Relaxed structures from a DFT study of these cases:
- the reaction Ni* + 2 HCOOH(g) → Ni vacancy holding 2 H + Ni(HCOO)2(g) at a top Ni atom (originally bonded to 5 O) on bare NiO(100)
- the etch reaction NiO(s) + 2 HCOOH(g) → Ni(HCOO)2(g) + H2O(g) of bulk NiO (Fm-3m)
- the reaction Ni(HCOO)2* + 2 H* (on O) → Ni vacancy holding 2 H + Ni(HCOO)2(g) at a top Ni atom (originally bonded to 5 O) on bare NiO(100)
- the reaction Ni(HCOO)* + HCOOH(g) → Ni(HCOO)2* + H* (on O) at a top Ni atom (originally bonded to 5 O) on bare NiO(100)
- a top Ni atom (originally bonded to 5 O) carrying 2 HCOO (the surface has 2 H on its O atoms) on bare NiO(100)
- a top Ni atom (originally bonded to 5 O) carrying 1 HCOO (the surface has 1 H on its O atoms) on bare NiO(100)

They can include metastable forms and reference structures, such as a clean host or a free molecule. Learned potentials proposed many of the starting structures, and made any amorphous part.

A slab (C2H4Ni80O84), relaxed in r2SCAN+rVV10 with the first 64 atoms held:
170
Lattice="11.7531 0 0 2.9383 11.7208 0 0 0 27.5" pbc="T T F"
O 0 0.001 6
O 2.938 0.001 6
O 5.876 0.001 6
O 8.815 0.001 6
Ni 1.469 1.471 6.013
Ni 4.407 1.471 6.012
Ni 7.346 1.471 6.012
Ni 10.284 1.471 6.012
O 2.938 2.932 6
O 5.876 2.932 6
O 8.815 2.932 6
O 11.753 2.932 6
Ni 1.469 4.401 6.013
Ni 4.407 4.401 6.013
Ni 7.346 4.401 6.013
Ni 10.284 4.401 6.013
O 2.938 5.862 6
O 5.876 5.862 6
O 8.815 5.862 6
O 11.753 5.862 6
Ni 4.407 7.331 6.013
Ni 7.346 7.331 6.013
Ni 10.284 7.331 6.013
Ni 13.222 7.331 6.013
O 2.938 8.792 6
O 5.877 8.792 6
O 8.815 8.792 6
O 11.753 8.792 6
Ni 4.407 10.261 6.013
Ni 7.346 10.261 6.013
Ni 10.284 10.261 6.013
Ni 13.222 10.261 6.013
Ni 2.938 2.915 8.049
Ni 5.877 2.915 8.049
Ni 8.815 2.915 8.049
Ni 11.753 2.915 8.049
Ni 2.938 5.845 8.049
Ni 5.877 5.845 8.049
Ni 8.815 5.845 8.049
Ni 11.753 5.845 8.049
Ni 2.938 8.775 8.049
Ni 5.877 8.775 8.049
Ni 8.815 8.775 8.049
Ni 11.753 8.775 8.049
Ni 2.938 11.705 8.049
Ni 5.876 11.705 8.049
Ni 8.815 11.705 8.049
Ni 11.753 11.705 8.049
O 1.469 1.448 8.062
O 4.407 1.448 8.061
O 7.346 1.448 8.061
O 10.284 1.448 8.062
O 1.469 4.378 8.062
O 4.407 4.378 8.062
O 7.346 4.378 8.062
O 10.284 4.378 8.062
O 4.407 7.308 8.062
O 7.346 7.308 8.062
O 10.284 7.308 8.062
O 13.222 7.308 8.062
O 4.407 10.238 8.062
O 7.346 10.238 8.062
O 10.284 10.238 8.062
O 13.222 10.238 8.062
Ni 1.472 1.439 10.127
Ni 4.408 1.439 10.129
Ni 7.341 1.441 10.128
Ni 10.283 1.444 10.124
O 2.941 2.91 10.133
O 5.871 2.91 10.132
O 8.814 2.907 10.128
O 11.757 2.908 10.13
Ni 1.471 4.371 10.134
Ni 4.409 4.376 10.135
Ni 7.343 4.376 10.135
Ni 10.284 4.373 10.127
O 2.925 5.828 10.136
O 5.883 5.827 10.138
O 8.816 5.836 10.129
O 11.76 5.837 10.133
Ni 4.412 7.299 10.118
Ni 7.344 7.301 10.139
Ni 10.285 7.302 10.128
Ni 13.221 7.302 10.138
O 2.926 8.771 10.133
O 5.884 8.771 10.135
O 8.815 8.765 10.126
O 11.759 8.765 10.133
Ni 4.409 10.228 10.127
Ni 7.342 10.228 10.146
Ni 10.283 10.232 10.125
Ni 13.224 10.232 10.134
O 2.937 11.699 10.127
O 5.875 11.698 10.131
O 8.814 11.697 10.132
O 11.755 11.699 10.127
O 4.387 7.277 12.114
O 1.468 1.438 12.193
O 4.409 1.439 12.197
O 7.342 1.439 12.191
O 10.28 1.439 12.191
Ni 2.941 2.893 12.211
Ni 5.878 2.899 12.206
Ni 8.809 2.902 12.204
Ni 11.754 2.896 12.199
O 1.499 4.384 12.222
O 4.39 4.385 12.221
O 7.336 4.368 12.207
O 10.291 4.357 12.191
Ni 8.818 5.826 12.205
Ni 11.761 5.825 12.212
Ni 2.963 5.864 12.203
Ni 5.855 5.86 12.245
O 7.354 7.283 12.226
O 10.297 7.291 12.186
Ni 2.968 8.722 12.204
Ni 5.843 8.716 12.234
Ni 8.815 8.769 12.196
Ni 11.756 8.766 12.212
O 4.387 10.226 12.184
O 7.333 10.216 12.232
O 10.293 10.238 12.185
O 13.235 10.219 12.215
Ni 2.931 11.693 12.201
Ni 5.888 11.677 12.209
Ni 8.802 11.677 12.22
Ni 11.747 11.697 12.195
O 13.238 7.288 12.259
Ni 1.47 1.411 14.242
Ni 4.412 1.379 14.248
Ni 7.334 1.415 14.243
Ni 10.271 1.435 14.24
Ni 4.451 4.253 14.247
Ni 10.279 4.347 14.241
O 8.852 5.803 14.247
Ni 10.299 7.275 14.234
O 8.887 8.745 14.205
O 5.787 8.807 14.227
O 11.722 8.78 14.248
Ni 10.263 10.222 14.237
Ni 4.43 10.298 14.201
O 2.945 2.849 14.264
O 5.888 2.861 14.256
O 8.817 2.885 14.258
O 11.734 2.871 14.253
Ni 1.409 4.259 14.255
Ni 7.386 4.331 14.258
O 5.913 5.713 14.297
O 11.746 5.791 14.253
Ni 7.478 7.327 14.288
Ni 13.12 7.306 14.334
O 2.81 8.901 14.284
Ni 13.138 10.308 14.263
O 5.871 11.695 14.253
O 8.823 11.681 14.26
O 11.729 11.709 14.255
O 14.681 11.712 14.26
Ni 7.348 10.165 14.397
O 2.902 5.634 14.454
H 3.236 8.547 15.087
Ni 5.192 7.213 15.217
H 2.889 5.933 15.373
O 6.946 7.537 16.289
O 13.463 7.274 16.401
O 7.3 9.781 16.402
O 3.882 7.87 16.593
C 7.069 8.671 16.894
C 2.717 7.625 17.05
H 6.956 8.614 17.989
H 2.601 7.751 18.138

A slab (C2H4Ni80O84), relaxed in r2SCAN+rVV10 with the first 64 atoms held:
170
Lattice="11.7531 0 0 2.9383 11.7208 0 0 0 27.5" pbc="T T F"
O 0 0.001 6
O 2.938 0.001 6
O 5.876 0.001 6
O 8.815 0.001 6
Ni 1.469 1.471 6.013
Ni 4.407 1.471 6.012
Ni 7.346 1.471 6.012
Ni 10.284 1.471 6.012
O 2.938 2.932 6
O 5.876 2.932 6
O 8.815 2.932 6
O 11.753 2.932 6
Ni 1.469 4.401 6.013
Ni 4.407 4.401 6.013
Ni 7.346 4.401 6.013
Ni 10.284 4.401 6.013
O 2.938 5.862 6
O 5.876 5.862 6
O 8.815 5.862 6
O 11.753 5.862 6
Ni 4.407 7.331 6.013
Ni 7.346 7.331 6.013
Ni 10.284 7.331 6.013
Ni 13.222 7.331 6.013
O 2.938 8.792 6
O 5.877 8.792 6
O 8.815 8.792 6
O 11.753 8.792 6
Ni 4.407 10.261 6.013
Ni 7.346 10.261 6.013
Ni 10.284 10.261 6.013
Ni 13.222 10.261 6.013
Ni 2.938 2.915 8.049
Ni 5.877 2.915 8.049
Ni 8.815 2.915 8.049
Ni 11.753 2.915 8.049
Ni 2.938 5.845 8.049
Ni 5.877 5.845 8.049
Ni 8.815 5.845 8.049
Ni 11.753 5.845 8.049
Ni 2.938 8.775 8.049
Ni 5.877 8.775 8.049
Ni 8.815 8.775 8.049
Ni 11.753 8.775 8.049
Ni 2.938 11.705 8.049
Ni 5.876 11.705 8.049
Ni 8.815 11.705 8.049
Ni 11.753 11.705 8.049
O 1.469 1.448 8.062
O 4.407 1.448 8.061
O 7.346 1.448 8.061
O 10.284 1.448 8.062
O 1.469 4.378 8.062
O 4.407 4.378 8.062
O 7.346 4.378 8.062
O 10.284 4.378 8.062
O 4.407 7.308 8.062
O 7.346 7.308 8.062
O 10.284 7.308 8.062
O 13.222 7.308 8.062
O 4.407 10.238 8.062
O 7.346 10.238 8.062
O 10.284 10.238 8.062
O 13.222 10.238 8.062
Ni 1.469 1.436 10.129
Ni 4.404 1.441 10.128
Ni 7.344 1.444 10.128
Ni 10.285 1.441 10.129
O 2.936 2.91 10.131
O 5.869 2.908 10.131
O 8.815 2.903 10.128
O 11.759 2.908 10.132
Ni 1.469 4.37 10.134
Ni 4.408 4.372 10.127
Ni 7.344 4.373 10.14
Ni 10.283 4.369 10.125
O 2.925 5.83 10.129
O 5.881 5.829 10.128
O 8.817 5.837 10.123
O 11.761 5.839 10.131
Ni 4.413 7.306 10.12
Ni 7.344 7.304 10.136
Ni 10.284 7.302 10.124
Ni 13.224 7.305 10.13
O 2.928 8.775 10.143
O 5.881 8.772 10.143
O 8.818 8.768 10.125
O 11.761 8.767 10.13
Ni 4.41 10.226 10.15
Ni 7.34 10.228 10.136
Ni 10.283 10.234 10.123
Ni 13.227 10.233 10.138
O 2.94 11.692 10.136
O 5.871 11.695 10.133
O 8.814 11.7 10.127
O 11.756 11.695 10.128
O 4.386 7.281 12.121
O 1.465 1.437 12.199
O 4.404 1.441 12.188
O 7.341 1.435 12.192
O 10.281 1.434 12.19
Ni 2.93 2.891 12.209
Ni 5.88 2.909 12.21
Ni 8.803 2.908 12.213
Ni 11.752 2.891 12.202
O 1.498 4.399 12.234
O 4.367 4.379 12.202
O 7.336 4.358 12.215
O 10.298 4.356 12.185
Ni 5.857 5.849 12.213
Ni 8.811 5.815 12.193
Ni 11.75 5.82 12.205
Ni 2.971 5.858 12.181
O 7.36 7.295 12.213
O 10.299 7.302 12.18
O 13.25 7.283 12.225
Ni 2.977 8.729 12.23
Ni 8.818 8.768 12.197
Ni 11.753 8.769 12.2
O 7.342 10.221 12.206
O 10.291 10.238 12.184
O 13.233 10.206 12.226
Ni 2.939 11.679 12.222
Ni 5.876 11.679 12.211
Ni 8.81 11.694 12.203
Ni 11.751 11.698 12.199
Ni 5.85 8.715 12.259
O 4.399 10.209 12.257
Ni 1.463 1.396 14.249
Ni 4.41 1.407 14.241
Ni 7.335 1.444 14.245
Ni 10.267 1.43 14.242
O 5.857 2.858 14.247
Ni 4.417 4.262 14.224
Ni 10.255 4.333 14.236
O 5.809 5.699 14.195
O 8.878 5.82 14.203
Ni 10.275 7.285 14.226
Ni 13.072 7.274 14.237
O 8.856 8.779 14.238
Ni 10.268 10.233 14.235
O 5.906 11.705 14.238
O 2.925 2.874 14.267
O 8.819 2.877 14.253
O 11.733 2.866 14.252
Ni 1.389 4.263 14.273
O 11.723 5.799 14.263
Ni 7.489 7.29 14.273
O 2.713 8.783 14.345
O 5.944 8.786 14.282
O 11.71 8.762 14.253
Ni 7.368 10.224 14.256
Ni 13.144 10.299 14.274
O 8.82 11.685 14.252
O 11.724 11.702 14.255
O 14.667 11.704 14.254
Ni 7.356 4.384 14.392
Ni 4.456 10.273 14.359
O 2.781 5.736 14.582
Ni 5.219 7.19 15.179
H 3.169 8.494 15.161
H 2.941 5.891 15.523
O 6.976 6.996 16.307
O 7.371 4.754 16.397
O 4.442 10.21 16.383
O 4.096 7.995 16.579
C 7.237 5.88 16.895
C 4.286 9.175 17.045
H 7.357 5.963 17.989
H 4.279 9.26 18.143

A slab (C2H4Ni80O84), relaxed in r2SCAN+rVV10 with the first 64 atoms held:
170
Lattice="11.7531 0 0 2.9383 11.7208 0 0 0 27.5" pbc="T T F"
O 0 0.001 6
O 2.938 0.001 6
O 5.876 0.001 6
O 8.815 0.001 6
Ni 1.469 1.471 6.013
Ni 4.407 1.471 6.012
Ni 7.346 1.471 6.012
Ni 10.284 1.471 6.012
O 2.938 2.932 6
O 5.876 2.932 6
O 8.815 2.932 6
O 11.753 2.932 6
Ni 1.469 4.401 6.013
Ni 4.407 4.401 6.013
Ni 7.346 4.401 6.013
Ni 10.284 4.401 6.013
O 2.938 5.862 6
O 5.876 5.862 6
O 8.815 5.862 6
O 11.753 5.862 6
Ni 4.407 7.331 6.013
Ni 7.346 7.331 6.013
Ni 10.284 7.331 6.013
Ni 13.222 7.331 6.013
O 2.938 8.792 6
O 5.877 8.792 6
O 8.815 8.792 6
O 11.753 8.792 6
Ni 4.407 10.261 6.013
Ni 7.346 10.261 6.013
Ni 10.284 10.261 6.013
Ni 13.222 10.261 6.013
Ni 2.938 2.915 8.049
Ni 5.877 2.915 8.049
Ni 8.815 2.915 8.049
Ni 11.753 2.915 8.049
Ni 2.938 5.845 8.049
Ni 5.877 5.845 8.049
Ni 8.815 5.845 8.049
Ni 11.753 5.845 8.049
Ni 2.938 8.775 8.049
Ni 5.877 8.775 8.049
Ni 8.815 8.775 8.049
Ni 11.753 8.775 8.049
Ni 2.938 11.705 8.049
Ni 5.876 11.705 8.049
Ni 8.815 11.705 8.049
Ni 11.753 11.705 8.049
O 1.469 1.448 8.062
O 4.407 1.448 8.061
O 7.346 1.448 8.061
O 10.284 1.448 8.062
O 1.469 4.378 8.062
O 4.407 4.378 8.062
O 7.346 4.378 8.062
O 10.284 4.378 8.062
O 4.407 7.308 8.062
O 7.346 7.308 8.062
O 10.284 7.308 8.062
O 13.222 7.308 8.062
O 4.407 10.238 8.062
O 7.346 10.238 8.062
O 10.284 10.238 8.062
O 13.222 10.238 8.062
Ni 1.472 1.441 10.129
Ni 4.406 1.442 10.129
Ni 7.342 1.442 10.126
Ni 10.286 1.44 10.125
O 2.939 2.909 10.134
O 5.872 2.907 10.131
O 8.816 2.904 10.124
O 11.757 2.907 10.129
Ni 1.472 4.373 10.137
Ni 4.407 4.374 10.14
Ni 7.344 4.373 10.126
Ni 10.286 4.372 10.124
O 2.928 5.829 10.142
O 5.882 5.828 10.123
O 8.816 5.839 10.124
O 11.757 5.839 10.133
Ni 4.409 7.303 10.122
Ni 7.342 7.305 10.127
Ni 10.286 7.304 10.127
Ni 13.223 7.301 10.145
O 2.928 8.773 10.138
O 5.882 8.774 10.144
O 8.815 8.769 10.126
O 11.757 8.767 10.134
Ni 4.41 10.224 10.137
Ni 7.339 10.226 10.139
Ni 10.284 10.233 10.125
Ni 13.225 10.231 10.135
O 2.942 11.694 10.132
O 5.874 11.695 10.133
O 8.81 11.694 10.131
O 11.754 11.698 10.127
O 4.395 7.288 12.121
O 1.47 1.433 12.195
O 4.407 1.432 12.197
O 7.341 1.435 12.189
O 10.283 1.434 12.19
Ni 2.942 2.904 12.219
Ni 5.876 2.905 12.206
Ni 8.813 2.897 12.199
Ni 11.754 2.896 12.198
O 1.489 4.384 12.217
O 4.398 4.371 12.239
O 7.35 4.367 12.186
O 10.286 4.358 12.185
Ni 8.82 5.825 12.191
Ni 11.757 5.829 12.213
Ni 2.973 5.857 12.219
Ni 5.855 5.854 12.205
O 7.353 7.308 12.191
O 10.283 7.302 12.19
Ni 2.961 8.718 12.215
Ni 8.817 8.769 12.199
Ni 11.757 8.764 12.213
O 4.409 10.211 12.217
O 7.327 10.209 12.223
O 10.281 10.238 12.189
O 13.233 10.222 12.212
Ni 2.939 11.686 12.21
Ni 5.881 11.685 12.207
Ni 8.805 11.688 12.209
Ni 11.747 11.695 12.196
O 13.234 7.286 12.259
Ni 5.843 8.709 12.27
Ni 1.474 1.42 14.245
Ni 4.41 1.425 14.249
Ni 7.335 1.424 14.241
Ni 10.274 1.431 14.239
O 5.901 2.871 14.246
O 11.729 2.867 14.249
Ni 7.38 4.334 14.231
Ni 10.271 4.342 14.236
O 5.983 5.797 14.189
O 8.844 5.813 14.238
O 11.702 5.791 14.245
Ni 7.457 7.275 14.211
Ni 10.288 7.281 14.243
O 11.705 8.787 14.241
Ni 10.263 10.223 14.24
Ni 4.441 10.277 14.241
O 2.938 2.863 14.257
O 8.815 2.883 14.254
Ni 1.39 4.268 14.254
Ni 4.462 4.318 14.32
O 8.83 8.755 14.254
O 2.837 8.942 14.277
Ni 7.358 10.211 14.276
Ni 13.141 10.306 14.259
O 2.942 11.715 14.261
O 5.891 11.68 14.263
O 8.805 11.68 14.258
O 11.724 11.708 14.255
O 2.774 5.726 14.405
Ni 13.106 7.294 14.362
O 5.9 8.76 14.386
H 3.166 8.543 15.121
H 3.036 5.773 15.338
Ni 5.117 7.152 15.276
O 4.444 4.806 16.385
O 13.278 7.319 16.398
O 3.682 7.955 16.513
O 5.975 6.364 16.883
C 2.565 7.604 17.022
C 5.398 5.264 17.074
H 5.751 4.663 17.928
H 2.524 7.574 18.122

A slab (C2H4Ni80O84), relaxed in r2SCAN+rVV10 with the first 64 atoms held:
170
Lattice="11.7531 0 0 2.9383 11.7208 0 0 0 27.5" pbc="T T F"
O 0 0.001 6
O 2.938 0.001 6
O 5.876 0.001 6
O 8.815 0.001 6
Ni 1.469 1.471 6.013
Ni 4.407 1.471 6.012
Ni 7.346 1.471 6.012
Ni 10.284 1.471 6.012
O 2.938 2.932 6
O 5.876 2.932 6
O 8.815 2.932 6
O 11.753 2.932 6
Ni 1.469 4.401 6.013
Ni 4.407 4.401 6.013
Ni 7.346 4.401 6.013
Ni 10.284 4.401 6.013
O 2.938 5.862 6
O 5.876 5.862 6
O 8.815 5.862 6
O 11.753 5.862 6
Ni 4.407 7.331 6.013
Ni 7.346 7.331 6.013
Ni 10.284 7.331 6.013
Ni 13.222 7.331 6.013
O 2.938 8.792 6
O 5.877 8.792 6
O 8.815 8.792 6
O 11.753 8.792 6
Ni 4.407 10.261 6.013
Ni 7.346 10.261 6.013
Ni 10.284 10.261 6.013
Ni 13.222 10.261 6.013
Ni 2.938 2.915 8.049
Ni 5.877 2.915 8.049
Ni 8.815 2.915 8.049
Ni 11.753 2.915 8.049
Ni 2.938 5.845 8.049
Ni 5.877 5.845 8.049
Ni 8.815 5.845 8.049
Ni 11.753 5.845 8.049
Ni 2.938 8.775 8.049
Ni 5.877 8.775 8.049
Ni 8.815 8.775 8.049
Ni 11.753 8.775 8.049
Ni 2.938 11.705 8.049
Ni 5.876 11.705 8.049
Ni 8.815 11.705 8.049
Ni 11.753 11.705 8.049
O 1.469 1.448 8.062
O 4.407 1.448 8.061
O 7.346 1.448 8.061
O 10.284 1.448 8.062
O 1.469 4.378 8.062
O 4.407 4.378 8.062
O 7.346 4.378 8.062
O 10.284 4.378 8.062
O 4.407 7.308 8.062
O 7.346 7.308 8.062
O 10.284 7.308 8.062
O 13.222 7.308 8.062
O 4.407 10.238 8.062
O 7.346 10.238 8.062
O 10.284 10.238 8.062
O 13.222 10.238 8.062
Ni 1.467 1.443 10.126
Ni 4.406 1.442 10.123
Ni 7.348 1.441 10.124
Ni 10.284 1.445 10.128
O 2.936 2.903 10.124
O 5.877 2.902 10.121
O 8.817 2.906 10.127
O 11.753 2.908 10.128
Ni 1.472 4.378 10.135
Ni 4.406 4.374 10.133
Ni 7.345 4.374 10.139
Ni 10.283 4.375 10.129
O 2.929 5.834 10.138
O 5.884 5.833 10.126
O 8.813 5.844 10.135
O 11.755 5.842 10.135
Ni 4.403 7.295 10.121
Ni 7.346 7.299 10.128
Ni 10.285 7.303 10.134
Ni 13.226 7.299 10.149
O 2.932 8.776 10.146
O 5.884 8.782 10.127
O 8.81 8.769 10.134
O 11.759 8.764 10.137
Ni 4.403 10.23 10.132
Ni 7.346 10.232 10.134
Ni 10.288 10.227 10.128
Ni 13.224 10.227 10.14
O 2.941 11.691 10.133
O 5.871 11.689 10.131
O 8.812 11.69 10.13
O 11.758 11.693 10.128
O 4.419 7.314 12.122
O 1.462 1.427 12.19
O 4.403 1.418 12.18
O 7.352 1.423 12.181
O 10.283 1.436 12.191
Ni 2.934 2.898 12.197
Ni 5.888 2.9 12.188
Ni 8.805 2.912 12.212
Ni 11.751 2.909 12.204
O 4.404 4.346 12.203
O 1.476 4.37 12.203
O 7.349 4.369 12.213
O 10.28 4.368 12.19
Ni 5.854 5.842 12.21
Ni 8.804 5.824 12.218
Ni 11.757 5.83 12.212
O 7.325 7.333 12.211
O 10.279 7.302 12.199
Ni 2.964 8.713 12.231
Ni 5.845 8.72 12.17
Ni 8.816 8.763 12.213
Ni 11.764 8.755 12.224
O 4.42 10.197 12.235
O 7.306 10.195 12.238
O 10.283 10.23 12.193
O 13.248 10.215 12.229
Ni 2.931 11.694 12.205
Ni 5.877 11.691 12.204
Ni 8.816 11.688 12.196
Ni 11.755 11.692 12.2
Ni 2.975 5.853 12.252
O 13.236 7.3 12.259
Ni 4.41 1.417 14.227
Ni 7.351 1.432 14.235
Ni 1.457 1.457 14.241
Ni 10.272 1.458 14.243
O 2.917 2.85 14.241
O 5.874 2.812 14.199
Ni 10.266 4.352 14.245
O 5.966 5.843 14.188
O 11.721 5.785 14.236
Ni 7.41 7.261 14.237
Ni 10.287 10.209 14.24
Ni 4.407 10.363 14.248
O 8.836 11.68 14.245
O 11.741 0.018 14.261
O 8.822 2.881 14.251
O 11.745 2.902 14.252
Ni 4.421 4.217 14.267
Ni 1.46 4.338 14.254
O 2.913 5.759 14.27
O 8.835 5.837 14.252
Ni 10.296 7.275 14.251
O 8.814 8.75 14.269
O 11.731 8.769 14.254
Ni 7.417 10.281 14.278
Ni 13.143 10.294 14.276
O 5.885 11.705 14.27
O 11.734 11.701 14.256
Ni 7.319 4.331 14.393
Ni 13.168 7.228 14.36
O 2.903 8.974 14.352
O 5.953 8.88 14.631
Ni 4.5 6.488 15.192
H 3.188 8.521 15.172
H 5.822 8.781 15.585
O 4.696 4.722 16.31
O 6.937 4.319 16.396
O 13.226 7.238 16.384
O 3.685 7.598 16.594
C 5.81 4.448 16.894
C 2.503 7.398 17.053
H 5.725 4.311 17.986
H 2.413 7.4 18.15

A slab (C2H4Ni80O84), relaxed in r2SCAN+rVV10 with the first 64 atoms held:
170
Lattice="11.7531 0 0 2.9383 11.7208 0 0 0 27.5" pbc="T T F"
O 0 0.001 6
O 2.938 0.001 6
O 5.876 0.001 6
O 8.815 0.001 6
Ni 1.469 1.471 6.013
Ni 4.407 1.471 6.012
Ni 7.346 1.471 6.012
Ni 10.284 1.471 6.012
O 2.938 2.932 6
O 5.876 2.932 6
O 8.815 2.932 6
O 11.753 2.932 6
Ni 1.469 4.401 6.013
Ni 4.407 4.401 6.013
Ni 7.346 4.401 6.013
Ni 10.284 4.401 6.013
O 2.938 5.862 6
O 5.876 5.862 6
O 8.815 5.862 6
O 11.753 5.862 6
Ni 4.407 7.331 6.013
Ni 7.346 7.331 6.013
Ni 10.284 7.331 6.013
Ni 13.222 7.331 6.013
O 2.938 8.792 6
O 5.877 8.792 6
O 8.815 8.792 6
O 11.753 8.792 6
Ni 4.407 10.261 6.013
Ni 7.346 10.261 6.013
Ni 10.284 10.261 6.013
Ni 13.222 10.261 6.013
Ni 2.938 2.915 8.049
Ni 5.877 2.915 8.049
Ni 8.815 2.915 8.049
Ni 11.753 2.915 8.049
Ni 2.938 5.845 8.049
Ni 5.877 5.845 8.049
Ni 8.815 5.845 8.049
Ni 11.753 5.845 8.049
Ni 2.938 8.775 8.049
Ni 5.877 8.775 8.049
Ni 8.815 8.775 8.049
Ni 11.753 8.775 8.049
Ni 2.938 11.705 8.049
Ni 5.876 11.705 8.049
Ni 8.815 11.705 8.049
Ni 11.753 11.705 8.049
O 1.469 1.448 8.062
O 4.407 1.448 8.061
O 7.346 1.448 8.061
O 10.284 1.448 8.062
O 1.469 4.378 8.062
O 4.407 4.378 8.062
O 7.346 4.378 8.062
O 10.284 4.378 8.062
O 4.407 7.308 8.062
O 7.346 7.308 8.062
O 10.284 7.308 8.062
O 13.222 7.308 8.062
O 4.407 10.238 8.062
O 7.346 10.238 8.062
O 10.284 10.238 8.062
O 13.222 10.238 8.062
Ni 1.47 1.439 10.131
Ni 4.405 1.443 10.128
Ni 7.344 1.445 10.125
Ni 10.285 1.44 10.127
O 2.94 2.91 10.136
O 5.873 2.911 10.133
O 8.814 2.908 10.129
O 11.754 2.906 10.129
Ni 1.472 4.371 10.136
Ni 4.408 4.378 10.15
Ni 7.339 4.377 10.137
Ni 10.285 4.369 10.124
O 2.928 5.828 10.141
O 5.881 5.828 10.144
O 8.818 5.834 10.124
O 11.758 5.838 10.132
Ni 4.409 7.297 10.125
Ni 7.341 7.298 10.125
Ni 10.285 7.301 10.123
Ni 13.226 7.3 10.134
O 2.929 8.776 10.144
O 5.88 8.775 10.127
O 8.818 8.766 10.121
O 11.758 8.766 10.13
Ni 4.408 10.23 10.142
Ni 7.343 10.232 10.126
Ni 10.284 10.234 10.121
Ni 13.226 10.23 10.138
O 2.938 11.693 10.136
O 5.872 11.696 10.133
O 8.816 11.7 10.123
O 11.757 11.695 10.129
O 4.39 7.296 12.125
O 1.463 1.428 12.195
O 4.408 1.436 12.191
O 7.35 1.436 12.186
O 10.278 1.43 12.193
Ni 2.939 2.901 12.216
Ni 5.874 2.908 12.209
Ni 8.807 2.9 12.205
Ni 11.751 2.886 12.201
O 1.472 4.377 12.214
O 7.334 4.382 12.214
O 10.285 4.356 12.189
Ni 8.817 5.818 12.194
Ni 11.751 5.819 12.204
Ni 2.972 5.853 12.23
O 7.36 7.289 12.177
O 10.287 7.293 12.185
O 13.24 7.308 12.222
Ni 2.975 8.728 12.217
Ni 5.855 8.726 12.208
Ni 8.819 8.769 12.186
Ni 11.749 8.764 12.203
O 4.392 10.209 12.25
O 7.352 10.229 12.186
O 10.288 10.234 12.185
O 13.241 10.196 12.23
Ni 2.939 11.676 12.224
Ni 5.877 11.682 12.211
Ni 8.814 11.697 12.198
Ni 11.752 11.691 12.197
O 4.406 4.381 12.266
Ni 5.845 5.867 12.268
Ni 1.467 1.384 14.246
Ni 4.409 1.422 14.244
Ni 7.338 1.424 14.24
Ni 10.274 1.412 14.244
O 2.913 2.839 14.24
O 5.906 2.862 14.235
Ni 10.26 4.326 14.239
O 8.835 5.801 14.249
Ni 7.465 7.282 14.194
Ni 10.264 7.275 14.236
Ni 13.063 7.263 14.241
O 5.983 8.789 14.192
O 8.845 8.758 14.234
Ni 7.383 10.231 14.235
Ni 10.266 10.224 14.236
O 5.904 11.687 14.244
O 8.81 2.881 14.255
O 11.722 2.852 14.257
Ni 1.388 4.242 14.259
Ni 7.355 4.339 14.265
O 2.712 5.733 14.305
O 5.955 5.839 14.336
O 11.694 5.794 14.253
O 11.698 8.759 14.257
Ni 4.466 10.235 14.338
Ni 13.141 10.281 14.274
O 8.82 11.685 14.252
O 11.729 11.696 14.25
O 14.679 11.676 14.263
Ni 4.439 4.281 14.361
O 2.709 8.762 14.488
H 3.139 6.052 15.135
Ni 5.172 7.386 15.269
H 3.026 8.761 15.408
O 4.42 4.289 16.373
O 4.42 9.848 16.38
O 3.894 6.468 16.53
O 5.935 8.263 16.882
C 4.156 5.315 17.02
C 5.335 9.347 17.092
H 5.631 9.902 17.996
H 4.119 5.238 18.117
